Relaxed point defects in GdAl22O34 (P-1)

Each is one defect in a periodic cell, named by the atoms that it adds and removes. Nearby atoms may have rearranged, and its site needn't be the most stable one. Unless it was free, the lattice is the bulk crystal's, which may come from another functional.

One O vacancy (Al44Gd2O67), relaxed in r2SCAN:
113
Lattice="-0.0284 9.7106 0.0154 11.1271 19.4158 0.0574 -2.8294 1.6319 -11.2274" pbc="T T T"
O 1.757 13.466 -11.194
Gd 3.772 21.922 -10.933
Al 4.127 18.634 -9.812
Al -1.478 8.948 -9.574
Al 1.35 13.769 -9.54
Al 6.918 23.454 -9.506
O 4.115 20.318 -8.959
O -0.047 8.118 -8.943
O 2.803 12.921 -8.864
O 1.341 15.397 -8.887
O 2.754 17.846 -8.918
O 5.513 17.854 -8.901
O 5.441 22.636 -8.889
O 6.892 25.093 -8.863
O -1.434 5.675 -8.796
O -1.453 10.561 -8.837
O 1.369 10.561 -8.79
O -0.051 12.967 -8.848
O 4.135 15.364 -8.778
O 6.946 20.267 -8.846
O 8.313 22.66 -8.78
O 8.279 27.523 -8.785
Al -0.026 6.511 -8.065
Al 1.366 8.904 -8.11
Al 2.736 16.238 -8.072
Al 5.524 16.237 -8.061
Al -1.41 4.061 -8.011
Al -0.048 11.352 -8.016
Al 6.9 18.605 -8.009
Al 5.503 21.041 -7.977
Al 8.281 25.902 -7.975
Al 2.764 11.314 -7.937
Al 4.148 13.779 -7.913
Al 8.342 21.067 -7.915
O 1.37 7.31 -6.909
O -1.419 2.452 -6.834
O 4.159 12.119 -6.82
O 6.896 17.005 -6.829
O -0.105 4.915 -6.712
O -1.427 7.204 -6.736
O 0.043 9.777 -6.738
O 2.698 9.781 -6.731
O 1.365 12.058 -6.705
O 2.824 14.591 -6.706
O 5.448 14.585 -6.698
O 4.13 16.896 -6.726
O 5.608 19.49 -6.738
O 8.213 19.499 -6.688
O 6.903 21.757 -6.693
O 8.376 24.347 -6.661
Al -1.444 8.916 -6.214
Al 4.13 18.598 -6.169
Al 1.341 13.768 -6.126
Al 6.909 23.48 -6.105
Al -1.425 5.683 -5.606
Al 1.358 10.526 -5.615
Al 4.128 15.379 -5.576
Al 6.91 20.238 -5.564
Al 1.371 7.278 -5.085
Al 4.147 12.138 -4.987
Al 6.914 16.99 -5.001
Al 9.703 21.873 -4.974
O -0.114 6.457 -4.482
O 1.34 8.992 -4.507
O 0.014 11.272 -4.482
O 2.655 11.277 -4.459
O 4.13 13.848 -4.452
O 2.806 16.136 -4.479
O 5.446 16.13 -4.455
O 6.927 18.719 -4.42
O 5.618 20.981 -4.434
O 8.222 20.987 -4.397
O 9.702 23.576 -4.412
O 8.384 25.884 -4.42
O 1.341 13.751 -4.306
O 4.137 18.602 -4.343
O 6.931 23.473 -4.291
O 9.66 28.331 -4.326
Al -0.045 9.711 -3.329
Al -0.019 4.855 -3.169
Al 2.756 9.699 -3.175
Al 5.498 19.385 -3.159
Al 8.299 19.387 -3.174
Al 6.912 21.876 -3.156
Al 9.66 26.699 -3.176
Al 1.361 12.149 -3.139
Al 2.729 14.559 -3.137
Al 5.555 14.588 -3.123
Al 4.141 17.001 -3.131
Al 8.287 24.281 -3.076
O 1.315 10.494 -2.416
O 4.149 10.504 -2.352
O 4.128 15.378 -2.378
O -0.021 3.236 -2.324
O 1.36 5.671 -2.311
O 2.748 8.092 -2.336
O -0.11 8.156 -2.329
O 2.74 12.942 -2.264
O 5.554 12.952 -2.332
O 6.938 15.4 -2.267
O 5.551 17.798 -2.286
O 6.905 20.233 -2.279
O 9.722 20.153 -2.27
O 9.705 25.101 -2.35
O 8.379 17.836 -2.192
O 8.307 22.642 -2.249
Al 1.335 7.299 -1.642
Al 4.165 12.12 -1.625
Al 9.721 21.832 -1.594
Al 6.919 16.988 -1.375
Gd 10.132 18.888 -0.227
O 0.913 7.609 0.006
O 9.785 21.282 0.057
